Relaxed structures: Fr2PbCl4

In Fr2PbCl4, every Pb atom was replaced by Ge, Sn or Ba. Each began in the structure of Fr2PbCl4, and the atoms and the lattice relaxed within its symmetry.

Fr2PbCl4 (I4/mmm), relaxed in PBEsol (VASP):
{"group": "I4/mmm", "cell": {"a": 5.61, "c": 17.386}, "sites": [["Cl", "4c", 0, 0.5, 0], ["Cl", "4e", 0, 0, 0.1633], ["Fr", "4e", 0, 0, 0.3595], ["Pb", "2a", 0, 0, 0]]}

Fr2PbCl4 (I4/mmm), relaxed in r2SCAN (our DFT code):
{"group": "I4/mmm", "cell": {"a": 5.667, "c": 17.721}, "sites": [["Cl", "4c", 0, 0.5, 0], ["Cl", "4e", 0, 0, 0.1619], ["Fr", "4e", 0, 0, 0.359], ["Pb", "2a", 0, 0, 0]]}

Fr2PbCl4 (I4/mmm), relaxed in BLYP+SOC (our DFT code):
{"group": "I4/mmm", "cell": {"a": 5.853, "c": 18.263}, "sites": [["Cl", "4c", 0, 0.5, 0], ["Cl", "4e", 0, 0, 0.1609], ["Fr", "4e", 0, 0, 0.3572], ["Pb", "2a", 0, 0, 0]]}

Fr2PbCl4 (I4/mmm), relaxed in r2SCAN+SOC (our DFT code):
{"group": "I4/mmm", "cell": {"a": 5.66, "c": 17.71}, "sites": [["Cl", "4c", 0, 0.5, 0], ["Cl", "4e", 0, 0, 0.162], ["Fr", "4e", 0, 0, 0.359], ["Pb", "2a", 0, 0, 0]]}

Fr2PbCl4 (I4/mmm), relaxed in rMS-RPBEl (VASP):
{"group": "I4/mmm", "cell": {"a": 5.819, "c": 18.324}, "sites": [["Cl", "4c", 0, 0.5, 0], ["Cl", "4e", 0, 0, 0.1588], ["Fr", "4e", 0, 0, 0.3567], ["Pb", "2a", 0, 0, 0]]}

Fr2PbCl4 (I4/mmm), relaxed in HISS (our DFT code):
{"group": "I4/mmm", "cell": {"a": 5.663, "c": 17.654}, "sites": [["Cl", "4c", 0, 0.5, 0], ["Cl", "4e", 0, 0, 0.1619], ["Fr", "4e", 0, 0, 0.3585], ["Pb", "2a", 0, 0, 0]]}

Fr2GeCl4 (I4/mmm), relaxed in PBEsol (VASP):
{"group": "I4/mmm", "cell": {"a": 5.254, "c": 17.229}, "sites": [["Cl", "4c", 0, 0.5, 0], ["Cl", "4e", 0, 0, 0.1533], ["Fr", "4e", 0, 0, 0.3575], ["Ge", "2a", 0, 0, 0]]}

Fr2GeCl4 (I4/mmm), relaxed in r2SCAN (our DFT code):
{"group": "I4/mmm", "cell": {"a": 5.318, "c": 17.536}, "sites": [["Cl", "4c", 0, 0.5, 0], ["Cl", "4e", 0, 0, 0.1523], ["Fr", "4e", 0, 0, 0.3566], ["Ge", "2a", 0, 0, 0]]}

Fr2GeCl4 (I4/mmm), relaxed in BLYP+SOC (our DFT code):
{"group": "I4/mmm", "cell": {"a": 5.515, "c": 18.091}, "sites": [["Cl", "4c", 0, 0.5, 0], ["Cl", "4e", 0, 0, 0.1515], ["Fr", "4e", 0, 0, 0.3565], ["Ge", "2a", 0, 0, 0]]}

Fr2GeCl4 (I4/mmm), relaxed in r2SCAN+SOC (our DFT code):
{"group": "I4/mmm", "cell": {"a": 5.316, "c": 17.527}, "sites": [["Cl", "4c", 0, 0.5, 0], ["Cl", "4e", 0, 0, 0.1523], ["Fr", "4e", 0, 0, 0.3567], ["Ge", "2a", 0, 0, 0]]}

Fr2GeCl4 (I4/mmm), relaxed in rMS-RPBEl (VASP):
{"group": "I4/mmm", "cell": {"a": 5.466, "c": 18.09}, "sites": [["Cl", "4c", 0, 0.5, 0], ["Cl", "4e", 0, 0, 0.1488], ["Fr", "4e", 0, 0, 0.3579], ["Ge", "2a", 0, 0, 0]]}

Fr2GeCl4 (I4/mmm), relaxed in HISS (our DFT code):
{"group": "I4/mmm", "cell": {"a": 5.308, "c": 17.484}, "sites": [["Cl", "4c", 0, 0.5, 0], ["Cl", "4e", 0, 0, 0.1523], ["Fr", "4e", 0, 0, 0.3568], ["Ge", "2a", 0, 0, 0]]}

Fr2SnCl4 (I4/mmm), relaxed in PBEsol (VASP) (doubtful: two programs disagree under PBEsol):
{"group": "I4/mmm", "cell": {"a": 5.525, "c": 17.318}, "sites": [["Cl", "4c", 0, 0.5, 0], ["Cl", "4e", 0, 0, 0.1611], ["Fr", "4e", 0, 0, 0.3593], ["Sn", "2a", 0, 0, 0]]}

Fr2SnCl4 (I4/mmm), relaxed in BLYP+SOC (our DFT code):
{"group": "I4/mmm", "cell": {"a": 5.773, "c": 18.222}, "sites": [["Cl", "4c", 0, 0.5, 0], ["Cl", "4e", 0, 0, 0.1587], ["Fr", "4e", 0, 0, 0.3571], ["Sn", "2a", 0, 0, 0]]}

Fr2SnCl4 (I4/mmm), relaxed in r2SCAN+SOC (our DFT code):
{"group": "I4/mmm", "cell": {"a": 5.576, "c": 17.665}, "sites": [["Cl", "4c", 0, 0.5, 0], ["Cl", "4e", 0, 0, 0.1597], ["Fr", "4e", 0, 0, 0.3586], ["Sn", "2a", 0, 0, 0]]}

Fr2SnCl4 (I4/mmm), relaxed in rMS-RPBEl (VASP):
{"group": "I4/mmm", "cell": {"a": 5.725, "c": 18.285}, "sites": [["Cl", "4c", 0, 0.5, 0], ["Cl", "4e", 0, 0, 0.1564], ["Fr", "4e", 0, 0, 0.3571], ["Sn", "2a", 0, 0, 0]]}

Fr2SnCl4 (I4/mmm), relaxed in HISS (our DFT code):
{"group": "I4/mmm", "cell": {"a": 5.577, "c": 17.61}, "sites": [["Cl", "4c", 0, 0.5, 0], ["Cl", "4e", 0, 0, 0.1597], ["Fr", "4e", 0, 0, 0.3583], ["Sn", "2a", 0, 0, 0]]}

Fr2BaCl4 (I4/mmm), relaxed in PBEsol (VASP):
{"group": "I4/mmm", "cell": {"a": 5.883, "c": 17.544}, "sites": [["Ba", "2a", 0, 0, 0], ["Cl", "4c", 0, 0.5, 0], ["Cl", "4e", 0, 0, 0.1692], ["Fr", "4e", 0, 0, 0.36]]}

Fr2BaCl4 (I4/mmm), relaxed in BLYP+SOC (our DFT code):
{"group": "I4/mmm", "cell": {"a": 6.115, "c": 18.471}, "sites": [["Ba", "2a", 0, 0, 0], ["Cl", "4c", 0, 0.5, 0], ["Cl", "4e", 0, 0, 0.1666], ["Fr", "4e", 0, 0, 0.3558]]}

Fr2BaCl4 (I4/mmm), relaxed in r2SCAN+SOC (our DFT code):
{"group": "I4/mmm", "cell": {"a": 5.952, "c": 17.884}, "sites": [["Ba", "2a", 0, 0, 0], ["Cl", "4c", 0, 0.5, 0], ["Cl", "4e", 0, 0, 0.1684], ["Fr", "4e", 0, 0, 0.3595]]}

Fr2BaCl4 (I4/mmm), relaxed in rMS-RPBEl (VASP):
{"group": "I4/mmm", "cell": {"a": 6.125, "c": 18.563}, "sites": [["Ba", "2a", 0, 0, 0], ["Cl", "4c", 0, 0.5, 0], ["Cl", "4e", 0, 0, 0.1655], ["Fr", "4e", 0, 0, 0.3546]]}

Fr2BaCl4 (I4/mmm), relaxed in HISS (our DFT code):
{"group": "I4/mmm", "cell": {"a": 5.959, "c": 17.817}, "sites": [["Ba", "2a", 0, 0, 0], ["Cl", "4c", 0, 0.5, 0], ["Cl", "4e", 0, 0, 0.1684], ["Fr", "4e", 0, 0, 0.3589]]}

Fr2BaCl4 (I4/mmm), held on the lattice of Fr2PbCl4, relaxed in HSE06 (our DFT code):
{"group": "I4/mmm", "cell": {"a": 5.702, "c": 17.786}, "sites": [["Ba", "2a", 0, 0, 0], ["Cl", "4c", 0, 0.5, 0], ["Cl", "4e", 0, 0, 0.1687], ["Fr", "4e", 0, 0, 0.357]]}

Fr2BaCl4 (I4/mmm), held on the lattice of Fr2PbCl4, relaxed in PBEsol (VASP):
{"group": "I4/mmm", "cell": {"a": 5.61, "c": 17.383}, "sites": [["Ba", "2a", 0, 0, 0], ["Cl", "4c", 0, 0.5, 0], ["Cl", "4e", 0, 0, 0.17], ["Fr", "4e", 0, 0, 0.3592]]}

Fr2BaCl4 (I4/mmm), held on the lattice of Fr2PbCl4, relaxed in r2SCAN (our DFT code):
{"group": "I4/mmm", "cell": {"a": 5.666, "c": 17.733}, "sites": [["Ba", "2a", 0, 0, 0], ["Cl", "4c", 0, 0.5, 0], ["Cl", "4e", 0, 0, 0.1692], ["Fr", "4e", 0, 0, 0.3582]]}

Fr2BaCl4 (I4/mmm), held on the lattice of Fr2PbCl4, relaxed in BLYP+SOC (our DFT code):
{"group": "I4/mmm", "cell": {"a": 5.853, "c": 18.265}, "sites": [["Ba", "2a", 0, 0, 0], ["Cl", "4c", 0, 0.5, 0], ["Cl", "4e", 0, 0, 0.1679], ["Fr", "4e", 0, 0, 0.3553]]}

Fr2BaCl4 (I4/mmm), held on the lattice of Fr2PbCl4, relaxed in r2SCAN+SOC (our DFT code):
{"group": "I4/mmm", "cell": {"a": 5.659, "c": 17.715}, "sites": [["Ba", "2a", 0, 0, 0], ["Cl", "4c", 0, 0.5, 0], ["Cl", "4e", 0, 0, 0.1694], ["Fr", "4e", 0, 0, 0.3582]]}

Fr2BaCl4 (I4/mmm), held on the lattice of Fr2PbCl4, relaxed in rMS-RPBEl (VASP):
{"group": "I4/mmm", "cell": {"a": 5.82, "c": 18.328}, "sites": [["Ba", "2a", 0, 0, 0], ["Cl", "4c", 0, 0.5, 0], ["Cl", "4e", 0, 0, 0.1671], ["Fr", "4e", 0, 0, 0.3542]]}

Fr2BaCl4 (I4/mmm), held on the lattice of Fr2PbCl4, relaxed in HISS (our DFT code):
{"group": "I4/mmm", "cell": {"a": 5.661, "c": 17.665}, "sites": [["Ba", "2a", 0, 0, 0], ["Cl", "4c", 0, 0.5, 0], ["Cl", "4e", 0, 0, 0.1693], ["Fr", "4e", 0, 0, 0.3577]]}
